Relaxed surfaces of ScAu2 (I4/mmm)

Miller indices refer to the conventional cell with roughly a = 3.5 Å, c = 8.8 Å. A slab's termination, or an adsorbate's site, needn't be the most stable one. Unless it was free, the lattice is the bulk crystal's, which may come from another functional.

A (110) slab (8 Au and 4 Sc atoms), relaxed in r2SCAN:
12
Lattice="5.0095 0 0 -2.5047 4.3784 0 0 0 22.4142" pbc="T T F"
Sc 0 0 7.449
Au 2.505 1.429 7.483
Au 0 2.95 7.483
Sc 2.505 0 9.933
Au 0 1.414 9.972
Au 2.505 2.965 9.972
Au 2.505 1.414 12.442
Au 0 2.965 12.442
Sc 0 0 12.481
Au 0 1.429 14.931
Au 2.505 2.95 14.931
Sc 2.505 0 14.965

A (110) slab with H added as an adsorbate (24 Au, 1 H and 12 Sc atoms), relaxed in r2SCAN with the first 18 atoms held:
37
Lattice="-7.5142 4.3784 0 -7.5142 -4.3784 0 0 0 22.4142" pbc="T T F"
Au -12.524 -1.429 6.233
Au -7.514 -1.429 6.233
Au -2.505 -1.429 6.233
Sc -10.019 0 6.199
Sc -5.009 0 6.199
Sc 0 0 6.199
Au -12.524 1.429 6.233
Au -7.514 1.429 6.233
Au -2.505 1.429 6.233
Au -7.514 -2.965 8.722
Au -10.019 -1.414 8.722
Au -5.009 -1.414 8.722
Sc -12.524 0 8.683
Sc -7.514 0 8.683
Sc -2.505 0 8.683
Au -10.019 1.414 8.722
Au -5.009 1.414 8.722
Au -7.514 2.965 8.722
Sc -7.515 -4.376 11.233
Au -12.534 -1.412 11.179
Au -7.527 -1.426 11.229
Au -2.506 -1.405 11.192
Sc -10.022 0 11.232
Sc -5.009 0.002 11.223
Au -12.51 1.418 11.168
Au -7.517 1.408 11.188
Au -2.502 1.424 11.217
Au -5.025 1.422 13.649
Au -7.457 -2.996 13.743
Au -10.052 -1.391 13.725
Au -5.017 -1.432 13.669
Sc -12.516 0.004 13.696
Sc -7.51 0.008 13.71
Sc -2.507 -0.002 13.725
Au -10.017 1.444 13.674
Au -7.516 2.924 13.674
H -9.129 -2.636 14.716

A (110) slab with CO added as an adsorbate (24 Au, 1 C, 1 O and 12 Sc atoms), relaxed in r2SCAN with the first 18 atoms held:
38
Lattice="-7.5142 4.3784 0 -7.5142 -4.3784 0 0 0 22.4142" pbc="T T F"
Au -12.524 -1.429 6.233
Au -7.514 -1.429 6.233
Au -2.505 -1.429 6.233
Sc -10.019 0 6.199
Sc -5.009 0 6.199
Sc 0 0 6.199
Au -12.524 1.429 6.233
Au -7.514 1.429 6.233
Au -2.505 1.429 6.233
Au -7.514 -2.965 8.722
Au -10.019 -1.414 8.722
Au -5.009 -1.414 8.722
Sc -12.524 0 8.683
Sc -7.514 0 8.683
Sc -2.505 0 8.683
Au -10.019 1.414 8.722
Au -5.009 1.414 8.722
Au -7.514 2.965 8.722
Au -12.523 -1.415 11.188
Au -7.514 -1.414 11.193
Au -2.504 -1.414 11.193
Sc -10.018 0 11.226
Sc -5.009 0 11.234
Sc 0 0 11.226
Au -12.523 1.416 11.189
Au -7.514 1.414 11.193
Au -2.504 1.415 11.193
Au -7.515 -2.945 13.676
Au -10.018 -1.432 13.676
Au -5.009 -1.423 13.693
Sc -12.524 0.002 13.725
Sc -7.517 0.001 13.708
Sc -2.502 0.001 13.708
Au -10.018 1.434 13.676
Au -5.009 1.425 13.691
Au -7.514 2.947 13.676
C -12.514 0.023 16.045
O -12.51 0.036 17.179

A (110) slab with CO added as an adsorbate (24 Au, 1 C, 1 O and 12 Sc atoms), relaxed in r2SCAN with the first 18 atoms held:
38
Lattice="-7.5142 4.3784 0 -7.5142 -4.3784 0 0 0 22.4142" pbc="T T F"
Au -12.524 -1.429 6.233
Au -7.514 -1.429 6.233
Au -2.505 -1.429 6.233
Sc -10.019 0 6.199
Sc -5.009 0 6.199
Sc 0 0 6.199
Au -12.524 1.429 6.233
Au -7.514 1.429 6.233
Au -2.505 1.429 6.233
Au -7.514 -2.965 8.722
Au -10.019 -1.414 8.722
Au -5.009 -1.414 8.722
Sc -12.524 0 8.683
Sc -7.514 0 8.683
Sc -2.505 0 8.683
Au -10.019 1.414 8.722
Au -5.009 1.414 8.722
Au -7.514 2.965 8.722
Au -7.487 -1.403 11.126
Sc -15.004 0 11.137
Au -7.487 1.403 11.126
Au -12.502 -1.407 11.234
Au -2.489 -1.407 11.245
Sc -10.029 0 11.249
Au -12.502 1.407 11.234
Au -2.489 1.407 11.245
Sc -4.97 0 11.255
Au -7.577 -2.778 13.5
Au -7.577 2.778 13.5
Au -10.113 -1.388 13.723
Au -4.939 -1.397 13.704
Sc -7.521 0 13.671
Au -10.113 1.388 13.723
Au -4.939 1.397 13.704
Sc -12.693 0 14.003
Sc -2.293 0 13.956
C -0.111 0 15.011
O -14.059 0 15.661
